Relaxed structures from a DFT study of interstitial H in amorphous In-Ga-Zn oxide (In:Ga:Zn = 3:1:2)

They can include metastable forms and reference structures, such as a clean host or a free molecule. Learned potentials proposed many of the starting structures, and made any amorphous part.

A periodic cell (Ga12HIn36O96Zn24, charge +1), relaxed in HSE06:
169
Lattice="12.8724 0 0 0 12.8724 0 0 0 12.8724" pbc="T T T"
O 0.62 3.024 0.132
O 8.292 9.348 0.054
O 4.749 2.197 0.243
O 8.879 5.113 0.227
In 1.707 7.589 0.436
Zn 8.114 11.286 0.441
O 3.873 10.624 0.498
In 11.569 11.871 0.507
In 2.381 11.957 0.538
Zn 2.33 2.089 0.616
Ga 11.857 2.41 0.941
O 11.879 5.032 1.124
Ga 7.127 5.284 1.083
In 5.827 0.71 1.156
Zn 8.488 2.419 1.256
O 7.432 7.076 1.296
Ga 4.919 7.418 1.446
Ga 11.89 8.657 1.405
O 12.157 0.643 1.54
In 4.672 3.855 1.643
Ga 0.833 4.503 1.557
O 10.373 7.623 1.555
O 2.617 3.681 1.808
Zn 10.106 4.923 1.782
O 3.144 7.318 1.808
O 7.092 3.679 1.934
O 2.307 0.573 2.023
O 10.223 2.856 2.004
In 7.531 9.01 2.053
O 11.513 10.351 2.072
O 7.244 11.032 2.083
O 5.414 5.749 2.199
O 0.703 8.492 2.155
Zn 4.652 10.573 2.239
O 7.538 1.082 2.301
O 5.525 8.782 2.552
O 12.774 2.912 2.665
O 5.054 12.456 2.729
O 4.979 2.378 3.109
O 1.135 5.471 3.181
O 9.178 5.467 3.341
In 0.536 0.889 3.357
In 2.195 8.095 3.511
Ga 11.117 2.885 3.615
O 3.367 9.946 3.633
In 3.684 0.889 3.673
In 9.861 7.356 3.654
In 7.166 12.376 3.653
In 6.946 2.687 3.775
O 8.633 8.972 3.799
Zn 2.336 3.992 4.065
In 12.356 10.073 4.084
O 0.804 11.795 4.068
Zn 5.626 5.816 4.185
O 11.725 7.785 4.313
O 2.115 1.988 4.62
O 8.956 11.812 4.622
O 11.619 1.399 4.66
O 8.973 2.676 4.701
O 4.053 4.73 4.743
In 5.018 8.958 4.685
In 12.761 5.89 4.769
O 11.319 4.24 4.893
O 3.571 7.387 4.862
O 6.411 10.668 4.878
O 6.816 4.364 5.114
O 6.336 7.393 5.062
O 1.073 9.075 5.104
Ga 8.221 10.209 5.07
O 6.845 0.982 5.157
In 2.346 10.872 5.247
Zn 10.572 12.665 5.201
In 8.968 4.727 5.3
O 3.603 12.629 5.477
O 1.643 5.043 5.839
O 9.293 6.777 5.792
O 11.523 11.077 5.814
Ga 3.22 6.012 6.036
Ga 8.225 1.689 6.146
Zn 5.157 3.839 6.1
Zn 5.24 11.683 6.182
O 4.118 10.048 6.338
In 11.15 2.662 6.442
O 9.836 0.972 6.702
In 2.757 1.377 6.704
In 7.568 7.47 6.671
O 4.693 2.181 6.842
O 12.632 6.584 6.775
O 8.445 9.597 6.798
Zn 10.797 7.152 6.905
O 9.595 3.945 7.192
In 0.692 8.505 7.184
Zn 10.266 10.326 7.202
O 4.444 5.323 7.342
O 1.484 10.632 7.252
O 0.578 0.887 7.351
O 2.569 7.403 7.471
Zn 0.882 5.186 7.648
Zn 4.145 8.639 7.611
O 11.438 8.882 7.665
O 7.463 2.241 7.773
O 12.441 3.647 7.769
In 12.745 11.835 7.785
O 6.248 11.976 7.805
O 6.126 8.343 7.947
O 7.374 5.773 8.085
O 2.355 2.927 8.154
In 5.681 1.094 8.267
O 10.803 11.791 8.447
O 3.438 0.244 8.482
Ga 0.662 2.322 8.503
In 7.113 10.23 8.546
Zn 9.648 0.691 8.607
Ga 7.544 3.931 8.587
Zn 5.612 6.458 8.567
O 10.263 6.502 8.695
In 2.874 11.141 8.881
In 10.745 4.399 8.995
In 3.705 4.31 9.062
O 10.692 2.196 9.262
O 1.754 5.308 9.421
O 3.532 9.215 9.366
O 5.85 3.755 9.512
O 0.481 8.236 9.456
In 2.424 7.338 9.7
In 11.099 8.207 9.675
O 8.829 9.697 9.654
O 0.945 11.436 9.733
Zn 8.623 6.337 9.766
O 8.58 12.734 9.941
O 8.785 4.311 9.958
O 4.34 6.299 10.009
O 5.434 1.108 10.348
O 0.469 2.107 10.305
Zn 3.496 0.675 10.498
O 6.133 10.191 10.494
In 10.086 11.347 10.453
O 12.012 4.709 10.662
Ga 11.52 1.784 10.817
O 3.798 11.57 10.786
O 11.374 9.848 10.903
Zn 5.753 12.058 10.936
O 7.484 7.14 11.044
O 3.253 3.627 11.105
Zn 7.587 9.105 11.129
In 0.546 9.72 11.081
Zn 0.759 12.834 11.079
O 11.712 0.007 11.232
In 1.084 4.056 11.152
O 10.341 7.011 11.282
In 5.898 2.934 11.464
Zn 5.672 6.457 11.472
In 4.229 9.582 11.493
H 3.586 4.352 11.649
O 2.304 8.568 11.578
Zn 8.339 0.609 11.659
Zn 9.227 3.73 11.761
O 2.309 0.704 12.027
O 7.837 2.365 12.225
In 11.942 6.091 12.235
O 10.739 2.54 12.275
O 9.655 12.04 12.536
O 6.754 12.533 12.508
O 5.827 4.804 12.571
O 5.037 7.934 12.557
O 12.612 8.11 12.618
O 1.238 5.625 12.696
O 0.613 11.193 12.662
In 8.987 7.319 12.779

A periodic cell (Ga12HIn36O96Zn24, charge -1), relaxed in r2SCAN:
169
Lattice="12.8724 0 0 0 12.8724 0 0 0 12.8724" pbc="T T T"
O 0.65 2.997 0.136
O 8.344 9.356 0.081
O 4.61 2.292 0.222
O 8.901 5.1 0.245
In 1.758 7.519 0.445
Zn 8.127 11.383 0.449
In 2.51 11.921 0.376
O 3.872 10.457 0.543
In 11.653 11.795 0.5
Zn 2.335 2.046 0.661
Ga 11.861 2.397 0.947
In 5.858 0.92 1.129
O 11.922 5.024 1.143
Ga 7.163 5.286 1.102
Zn 8.544 2.382 1.151
O 7.505 7.063 1.365
Ga 11.933 8.605 1.405
O 12.174 0.625 1.511
Ga 4.982 7.439 1.496
In 4.613 3.957 1.632
Ga 0.842 4.453 1.591
O 10.403 7.598 1.607
Zn 10.14 4.923 1.784
O 3.204 7.262 1.832
O 2.592 3.625 1.915
O 7.16 3.659 1.884
O 2.322 0.51 1.977
O 10.222 2.854 2.006
In 7.592 9.021 2.057
O 11.574 10.298 2.092
O 7.214 11.024 2.058
O 0.747 8.417 2.151
Zn 4.775 10.592 2.215
O 7.616 1.087 2.275
O 5.474 5.764 2.263
O 5.588 8.772 2.622
O 5.086 12.506 2.616
O 12.756 2.907 2.68
O 5.052 2.398 3.005
O 1.14 5.435 3.211
In 0.53 0.864 3.315
O 9.249 5.432 3.384
In 2.263 8.15 3.501
In 3.711 0.933 3.568
Ga 11.074 2.864 3.647
O 3.452 9.996 3.626
In 7.111 12.397 3.61
In 7.026 2.72 3.722
In 9.896 7.348 3.705
O 8.695 8.995 3.815
Zn 2.322 3.944 4.106
In 12.373 10.043 4.121
O 0.78 11.791 4.06
Zn 5.64 5.838 4.231
O 11.777 7.804 4.371
O 11.583 1.328 4.587
O 2.122 1.923 4.608
O 8.915 11.849 4.598
O 9 2.645 4.715
O 4.077 4.67 4.724
In 5.034 8.955 4.739
In 12.78 5.872 4.804
O 3.615 7.345 4.838
O 6.408 10.67 4.839
O 11.319 4.178 4.987
O 6.77 1.025 5.124
O 6.847 4.363 5.107
O 6.367 7.39 5.122
O 1.204 9.184 5.115
Ga 8.214 10.229 5.056
Zn 10.569 12.634 5.146
In 2.434 11.009 5.194
In 9.011 4.708 5.358
O 3.875 12.702 5.361
O 9.313 6.782 5.832
O 1.664 5.045 5.863
O 11.458 11.029 5.862
Zn 5.228 3.777 6.048
Ga 3.272 5.98 6.039
Ga 8.194 1.611 6.121
Zn 5.316 11.651 6.184
O 4.103 10.053 6.395
In 11.165 2.506 6.507
O 9.762 0.862 6.691
In 2.786 1.151 6.686
O 12.693 6.66 6.817
In 7.576 7.501 6.761
O 8.37 9.664 6.804
Zn 10.831 7.052 6.957
O 1.85 11.973 7.031
O 4.593 2.368 7.139
In 0.986 8.482 7.18
O 12.588 1.053 7.347
O 9.469 3.892 7.287
O 4.47 5.229 7.314
Zn 10.043 10.523 7.265
O 2.747 7.336 7.488
Zn 0.876 5.156 7.669
Zn 4.282 8.649 7.737
H 11.891 9.244 7.651
In 12.711 11.827 7.657
O 7.46 2.17 7.755
O 2.058 2.724 7.844
O 12.335 3.775 7.798
O 10.987 8.884 7.793
O 6.287 11.983 7.791
O 7.421 5.783 8.075
O 6.186 8.396 8.051
In 5.737 1.063 8.347
Ga 0.418 2.297 8.473
Ga 7.725 3.894 8.482
O 10.775 11.764 8.533
Zn 9.699 0.644 8.619
In 7.109 10.268 8.642
O 3.629 0.402 8.673
In 3.677 3.832 8.705
Zn 5.617 6.106 8.689
O 10.256 6.468 8.739
In 2.91 11.314 8.898
In 10.768 4.402 9.097
O 10.617 2.2 9.345
O 1.932 5.142 9.335
O 3.411 9.333 9.331
O 5.954 3.892 9.414
O 0.418 8.075 9.511
O 0.915 11.386 9.625
In 2.462 7.217 9.708
Zn 8.568 6.329 9.769
In 11.037 8.146 9.833
O 8.802 9.686 9.766
O 8.514 12.686 9.883
O 8.799 4.327 9.991
O 4.431 6.568 10.071
O 0.454 2.038 10.28
O 5.652 1.126 10.452
Zn 3.472 1.089 10.555
O 12.217 4.641 10.632
O 6.068 10.234 10.563
In 10.052 11.354 10.566
O 3.395 3.118 10.673
Ga 11.504 1.76 10.87
In 0.585 9.661 11.025
O 11.391 9.832 10.961
O 3.637 11.591 10.956
Zn 0.771 12.792 11.002
In 1.337 3.925 11.119
O 7.533 7.154 11.107
Zn 5.513 12.053 11.118
Zn 7.751 0.796 11.248
Zn 7.515 9.129 11.223
O 11.728 12.857 11.247
O 10.379 6.854 11.342
In 5.633 3.159 11.381
Zn 5.693 6.534 11.516
In 4.197 9.516 11.47
O 2.331 8.459 11.555
Zn 9.146 3.703 11.775
O 2.245 0.738 12.024
O 7.669 2.427 12.206
In 12.073 5.982 12.198
O 10.721 2.577 12.301
O 6.696 12.546 12.55
O 5.796 4.899 12.632
O 5.163 8.011 12.638
O 12.646 8.033 12.62
O 0.684 11.134 12.597
O 9.742 11.916 12.606
O 1.359 5.536 12.688
In 9.037 7.313 12.807

A periodic cell (Ga12HIn36O96Zn24, charge -1), relaxed in HSE06:
169
Lattice="12.8724 0 0 0 12.8724 0 0 0 12.8724" pbc="T T T"
O 0.623 2.993 0.13
O 8.309 9.335 0.08
O 4.659 2.292 0.217
O 8.895 5.101 0.252
In 1.753 7.493 0.424
Zn 8.136 11.361 0.434
In 2.504 11.928 0.38
O 3.901 10.513 0.53
In 11.675 11.774 0.526
Zn 2.299 2.039 0.666
Ga 11.852 2.374 0.954
In 5.884 0.911 1.104
Ga 7.15 5.285 1.087
Zn 8.539 2.409 1.168
O 11.929 5.04 1.163
O 7.491 7.057 1.362
Ga 11.943 8.567 1.431
O 12.169 0.607 1.526
Ga 4.984 7.44 1.486
In 4.614 3.944 1.622
Ga 0.835 4.432 1.597
O 10.383 7.609 1.617
Zn 10.136 4.931 1.787
O 3.207 7.292 1.807
O 2.598 3.625 1.865
O 7.162 3.679 1.906
O 2.319 0.501 1.983
O 10.23 2.862 2.016
O 0.753 8.326 2.141
In 7.579 9.016 2.052
O 11.63 10.272 2.116
O 7.213 11.023 2.054
O 5.451 5.756 2.246
Zn 4.806 10.611 2.204
O 7.607 1.101 2.271
O 5.586 8.768 2.62
O 5.104 12.54 2.601
O 12.758 2.878 2.672
O 5.036 2.431 3.031
O 1.118 5.366 3.233
In 0.532 0.862 3.326
O 9.281 5.445 3.407
In 2.299 8.21 3.462
In 3.718 0.942 3.553
Ga 11.092 2.871 3.647
O 3.476 10.032 3.617
In 7.125 12.404 3.596
In 7.011 2.723 3.726
In 9.889 7.36 3.717
O 8.667 8.98 3.807
Zn 2.311 3.947 4.137
In 12.377 10.061 4.139
O 0.783 11.81 4.079
Zn 5.628 5.835 4.219
O 11.771 7.795 4.353
O 11.575 1.334 4.59
O 2.13 1.919 4.596
O 8.919 11.839 4.562
O 8.981 2.665 4.717
O 4.059 4.701 4.742
In 5.032 8.962 4.735
In 12.784 5.89 4.806
O 3.592 7.373 4.834
O 6.411 10.677 4.825
O 11.327 4.171 4.99
O 1.219 9.203 5.041
Ga 8.214 10.231 5.043
O 6.787 1.024 5.107
O 6.835 4.36 5.11
O 6.338 7.389 5.133
In 2.44 11.019 5.19
Zn 10.551 12.637 5.163
O 3.874 12.712 5.34
In 9.002 4.713 5.357
O 11.441 11.017 5.848
O 1.654 5.07 5.879
O 9.288 6.78 5.853
Ga 3.254 6.012 6.045
Ga 8.185 1.641 6.124
Zn 5.204 3.794 6.056
Zn 5.317 11.651 6.168
O 4.102 10.059 6.375
In 11.164 2.506 6.493
O 9.746 0.883 6.687
In 2.793 1.133 6.678
O 12.687 6.696 6.801
In 7.545 7.508 6.762
O 8.376 9.669 6.781
Zn 10.816 7.05 6.973
O 1.862 11.997 7.028
O 4.573 2.368 7.145
In 0.998 8.562 7.144
O 9.463 3.889 7.278
O 4.419 5.209 7.333
Zn 10.054 10.479 7.294
O 12.541 1.019 7.364
O 2.733 7.363 7.485
In 12.73 11.773 7.647
O 7.419 2.205 7.732
Zn 0.841 5.191 7.671
Zn 4.275 8.668 7.749
H 11.877 9.192 7.705
O 2.027 2.671 7.828
O 12.33 3.764 7.79
O 6.28 12.004 7.784
O 10.975 8.849 7.858
O 6.188 8.46 8.012
O 7.418 5.8 8.085
In 5.728 1.074 8.342
Ga 0.386 2.269 8.466
Ga 7.743 3.905 8.472
O 10.806 11.742 8.528
Zn 9.779 0.627 8.612
In 7.082 10.289 8.626
O 3.641 0.396 8.673
In 3.607 3.795 8.679
Zn 5.599 5.98 8.729
O 10.293 6.429 8.763
In 2.901 11.328 8.91
In 10.779 4.376 9.101
O 1.925 5.135 9.329
O 3.397 9.359 9.336
O 10.649 2.205 9.356
O 5.964 3.919 9.422
O 0.44 7.998 9.617
O 0.926 11.387 9.64
In 2.467 7.223 9.695
Zn 8.588 6.32 9.774
O 8.745 9.767 9.757
In 11.157 8.047 9.86
O 8.598 12.733 9.911
O 8.814 4.316 9.981
O 4.433 6.614 10.065
O 0.455 2.045 10.276
O 5.673 1.139 10.439
Zn 3.481 1.08 10.563
O 12.212 4.644 10.642
O 6.042 10.231 10.557
In 10.07 11.328 10.561
O 3.389 3.113 10.654
Ga 11.514 1.76 10.888
O 11.411 9.801 10.896
In 0.596 9.656 11.029
O 3.646 11.617 10.951
Zn 0.764 12.788 11.012
In 1.322 3.926 11.11
O 7.548 7.155 11.104
Zn 5.528 12.052 11.111
Zn 7.758 0.822 11.236
Zn 7.509 9.131 11.199
O 11.732 12.863 11.271
In 5.636 3.169 11.371
O 10.383 6.841 11.371
Zn 5.694 6.56 11.516
In 4.19 9.535 11.473
O 2.342 8.477 11.572
Zn 9.146 3.71 11.775
O 2.245 0.733 12.034
O 7.668 2.447 12.21
In 12.074 5.966 12.217
O 10.716 2.569 12.311
O 6.728 12.549 12.534
O 5.794 4.904 12.618
O 5.16 8.03 12.637
O 12.636 8.015 12.633
O 0.69 11.125 12.607
O 9.793 11.806 12.619
O 1.353 5.521 12.675
In 9.028 7.316 12.812

A periodic cell (Ga12HIn36O96Zn24, charge -1), relaxed in r2SCAN:
169
Lattice="12.8724 0 0 0 12.8724 0 0 0 12.8724" pbc="T T T"
O 8.326 9.395 0.045
O 4.687 2.184 0.077
O 0.546 3.043 0.148
O 0.563 10.845 0.119
O 8.896 5.15 0.222
O 3.867 10.662 0.383
Zn 8.163 11.408 0.406
In 1.763 7.466 0.486
In 11.623 11.775 0.582
In 2.257 11.875 0.582
Zn 2.102 2.026 0.768
Ga 11.814 2.359 0.953
In 5.853 0.81 1.092
Zn 8.494 2.383 1.145
Ga 7.161 5.324 1.114
O 11.913 5.159 1.189
O 7.462 7.117 1.341
Ga 11.931 8.613 1.449
In 4.616 3.912 1.502
Ga 5.01 7.452 1.485
O 12.159 0.614 1.56
Ga 0.789 4.469 1.604
O 10.364 7.643 1.591
O 2.584 3.63 1.845
O 7.121 3.673 1.846
Zn 10.128 4.957 1.768
O 3.232 7.292 1.849
O 10.184 2.883 1.959
In 7.582 9.093 2.039
O 7.288 11.105 2.041
O 2.18 0.498 2.088
O 5.449 5.75 2.226
O 0.72 8.336 2.195
O 11.508 10.264 2.212
Zn 4.596 10.545 2.165
O 7.561 1.098 2.281
O 5.565 8.847 2.582
O 5.02 12.441 2.576
O 12.71 2.935 2.681
O 5.007 2.362 2.906
O 1.167 5.459 3.228
O 9.201 5.447 3.348
In 0.46 0.871 3.435
In 3.673 0.906 3.518
Ga 10.989 2.877 3.625
In 2.215 8.026 3.553
O 3.338 9.925 3.601
In 7.03 12.398 3.64
In 6.956 2.752 3.696
In 9.826 7.372 3.684
O 8.66 9.045 3.815
Zn 2.375 4.016 4.108
Zn 5.577 5.877 4.201
In 12.332 9.992 4.172
O 0.745 11.784 4.225
O 11.708 7.749 4.395
O 11.495 1.316 4.494
O 2.164 2.025 4.587
O 8.832 11.896 4.626
O 8.977 2.672 4.652
In 5.031 8.99 4.715
O 4.101 4.687 4.77
In 12.773 5.857 4.832
O 3.649 7.332 4.855
O 6.367 10.702 4.897
O 11.302 4.184 4.965
O 6.378 7.42 5.048
O 6.71 1.095 5.112
O 6.859 4.404 5.081
Ga 8.184 10.262 5.099
Zn 10.493 12.653 5.109
O 1.102 9.026 5.156
In 9.009 4.729 5.335
In 2.355 10.844 5.274
O 3.643 12.617 5.255
O 9.302 6.789 5.802
O 11.406 11.064 5.798
O 1.697 5.051 5.879
Ga 8.192 1.634 6.073
Zn 5.297 3.922 6.121
Ga 3.243 6.06 6.13
O 4.083 10.027 6.356
Zn 5.148 11.691 6.354
In 2.994 1.372 6.534
In 11.196 2.561 6.501
O 9.773 0.918 6.653
In 7.558 7.509 6.714
O 12.678 6.546 6.845
O 8.497 9.589 6.788
Zn 10.838 7.15 6.888
O 12.686 1.136 6.972
O 4.702 2.483 7.2
O 9.511 3.931 7.264
In 0.742 8.5 7.277
Zn 10.256 10.298 7.288
O 1.395 10.653 7.327
O 4.452 5.312 7.374
O 2.668 7.466 7.511
In 12.644 11.986 7.469
O 6.615 12.016 7.624
O 7.499 2.225 7.721
Zn 0.89 5.035 7.684
O 11.476 8.869 7.666
Zn 4.244 8.742 7.806
O 3.967 12.81 7.838
O 2.155 2.697 7.874
O 12.421 3.634 7.872
O 7.453 5.823 8.049
O 6.18 8.463 7.983
In 5.826 1.006 8.256
Ga 0.584 1.974 8.456
Ga 7.784 3.942 8.459
O 10.822 11.763 8.477
Zn 9.655 0.611 8.552
In 7.212 10.281 8.562
Zn 5.672 6.147 8.722
O 10.292 6.494 8.681
In 3.725 3.847 8.773
O 1.184 0.056 8.885
In 2.787 11.447 8.911
In 10.838 4.394 9.053
O 10.583 2.14 9.327
O 5.998 4.017 9.422
O 1.983 5.147 9.352
O 3.435 9.48 9.415
O 0.526 8.111 9.505
In 2.489 7.238 9.704
In 11.134 8.181 9.68
O 8.88 9.682 9.709
Zn 8.662 6.374 9.773
O 8.569 12.65 9.89
O 8.865 4.361 9.968
O 4.471 6.677 10.066
O 5.766 1.199 10.332
O 0.391 2.168 10.303
H 1.337 11.055 10.428
O 6.096 10.243 10.501
In 10.15 11.361 10.529
O 12.198 4.745 10.625
O 3.396 3.075 10.712
O 3.768 12.054 10.715
Zn 0.856 0.073 10.817
Ga 11.491 1.719 10.844
O 11.461 9.825 10.871
Zn 5.666 12.086 10.961
Zn 3.639 1.146 11.079
In 1.29 3.96 11.097
O 7.541 7.178 11.07
Zn 7.848 0.84 11.212
Zn 7.561 9.156 11.155
In 0.605 9.577 11.219
O 11.845 12.815 11.241
In 5.777 3.187 11.338
O 10.385 6.972 11.288
In 4.215 9.566 11.436
Zn 5.707 6.589 11.529
O 2.392 8.402 11.616
Zn 9.213 3.744 11.76
O 2.091 0.67 12.212
O 7.733 2.467 12.162
In 12.023 6.034 12.201
O 10.704 2.529 12.281
O 6.766 12.562 12.469
O 5.792 4.914 12.614
O 5.178 8.08 12.641
O 9.792 11.919 12.569
O 1.329 5.528 12.69
O 12.655 8.042 12.656
In 9.028 7.36 12.777

A periodic cell (Ga12HIn36O96Zn24, charge -1), relaxed in HSE06:
169
Lattice="12.8724 0 0 0 12.8724 0 0 0 12.8724" pbc="T T T"
O 4.727 2.176 0.059
O 0.515 3.041 0.15
O 8.29 9.365 0.054
O 0.575 10.841 0.129
O 8.893 5.15 0.219
O 3.875 10.664 0.335
Zn 8.165 11.386 0.394
In 1.761 7.431 0.481
In 11.643 11.746 0.625
In 2.271 11.872 0.556
Zn 2.047 2.01 0.794
Ga 11.798 2.338 0.958
In 5.871 0.8 1.073
Ga 7.155 5.316 1.102
Zn 8.492 2.391 1.15
O 11.911 5.163 1.192
O 7.466 7.099 1.357
In 4.614 3.889 1.485
Ga 5 7.435 1.499
Ga 11.943 8.581 1.474
O 12.143 0.597 1.575
Ga 0.774 4.444 1.607
O 10.359 7.649 1.596
O 2.589 3.623 1.801
Zn 10.12 4.952 1.767
O 3.223 7.315 1.849
O 7.133 3.682 1.863
O 10.189 2.882 1.969
In 7.566 9.08 2.039
O 7.285 11.092 2.038
O 2.172 0.468 2.093
Zn 4.611 10.55 2.132
O 5.431 5.73 2.215
O 0.723 8.244 2.193
O 11.559 10.235 2.247
O 7.551 1.098 2.272
O 5.026 12.454 2.547
O 5.556 8.839 2.581
O 12.71 2.901 2.676
O 4.999 2.372 2.91
O 1.141 5.386 3.238
In 0.454 0.859 3.44
O 9.239 5.457 3.368
In 3.674 0.901 3.494
In 2.233 8.098 3.538
Ga 11.001 2.869 3.63
O 3.347 9.96 3.592
In 7.045 12.392 3.626
In 6.95 2.744 3.692
In 9.832 7.38 3.691
O 8.632 9.019 3.813
Zn 2.373 4.018 4.13
Zn 5.597 5.863 4.189
In 12.329 10.016 4.208
O 0.746 11.799 4.253
O 11.709 7.736 4.396
O 11.497 1.313 4.502
O 2.181 2.02 4.579
O 8.842 11.874 4.591
O 8.97 2.688 4.651
In 5.028 8.999 4.714
O 4.096 4.722 4.788
In 12.776 5.858 4.824
O 3.614 7.373 4.861
O 6.371 10.705 4.887
O 11.313 4.17 4.968
O 6.733 1.089 5.092
O 6.857 4.391 5.076
O 6.344 7.418 5.071
O 1.1 9.057 5.146
Ga 8.184 10.257 5.088
Zn 10.474 12.659 5.132
O 3.647 12.631 5.233
In 9.007 4.733 5.33
In 2.363 10.863 5.277
O 9.285 6.788 5.815
O 11.402 11.068 5.81
O 1.7 5.071 5.885
Ga 8.185 1.672 6.075
Zn 5.288 3.941 6.132
Ga 3.243 6.079 6.12
O 4.082 10.037 6.339
Zn 5.153 11.695 6.345
In 3.012 1.377 6.512
In 11.193 2.568 6.501
O 9.754 0.941 6.655
In 7.544 7.524 6.713
O 12.687 6.56 6.825
O 8.501 9.597 6.777
Zn 10.837 7.143 6.889
O 12.645 1.129 7.002
O 4.692 2.49 7.206
O 9.509 3.937 7.254
In 0.752 8.509 7.266
Zn 10.264 10.279 7.309
O 1.397 10.664 7.323
O 4.42 5.31 7.392
O 2.667 7.489 7.522
In 12.648 11.981 7.477
O 6.6 12.024 7.646
O 7.459 2.27 7.695
Zn 0.878 5.047 7.675
O 11.492 8.853 7.67
Zn 4.239 8.781 7.827
O 3.966 12.818 7.808
O 2.149 2.666 7.861
O 12.417 3.639 7.868
O 6.183 8.511 7.958
O 7.45 5.844 8.054
In 5.818 1.013 8.255
Ga 7.788 3.964 8.449
Ga 0.575 1.968 8.457
O 10.84 11.753 8.478
Zn 9.706 0.602 8.554
In 7.201 10.293 8.564
Zn 5.655 6.11 8.734
O 10.323 6.48 8.695
In 3.695 3.827 8.76
O 1.17 0.047 8.894
In 2.792 11.487 8.917
In 10.842 4.381 9.055
O 10.595 2.158 9.333
O 5.988 4.048 9.433
O 1.981 5.144 9.352
O 3.431 9.539 9.431
O 0.551 8.101 9.499
In 2.488 7.222 9.691
In 11.21 8.13 9.678
O 8.844 9.725 9.714
Zn 8.681 6.375 9.777
O 8.639 12.67 9.915
O 8.871 4.361 9.956
O 4.49 6.778 10.059
O 5.845 1.22 10.313
O 0.387 2.18 10.299
O 6.065 10.237 10.518
H 1.37 11.045 10.469
In 10.171 11.345 10.537
O 12.19 4.762 10.63
O 3.382 3.101 10.706
O 3.761 12.18 10.678
Zn 0.838 0.063 10.825
Ga 11.489 1.72 10.849
O 11.498 9.811 10.801
Zn 5.629 12.079 10.984
Zn 3.6 1.202 11.103
In 1.267 3.968 11.095
O 7.553 7.172 11.075
Zn 7.555 9.154 11.146
Zn 7.811 0.85 11.178
In 0.617 9.569 11.232
O 11.831 12.821 11.239
In 5.803 3.183 11.328
O 10.394 6.987 11.305
In 4.224 9.486 11.431
Zn 5.72 6.575 11.529
O 2.385 8.37 11.612
Zn 9.212 3.743 11.753
O 2.059 0.671 12.232
O 7.739 2.475 12.163
In 12.015 6.033 12.216
O 10.698 2.519 12.286
O 6.778 12.555 12.46
O 5.793 4.897 12.61
O 9.842 11.795 12.595
O 1.316 5.514 12.679
O 5.172 8.044 12.656
O 12.658 8.039 12.662
In 9.023 7.358 12.785
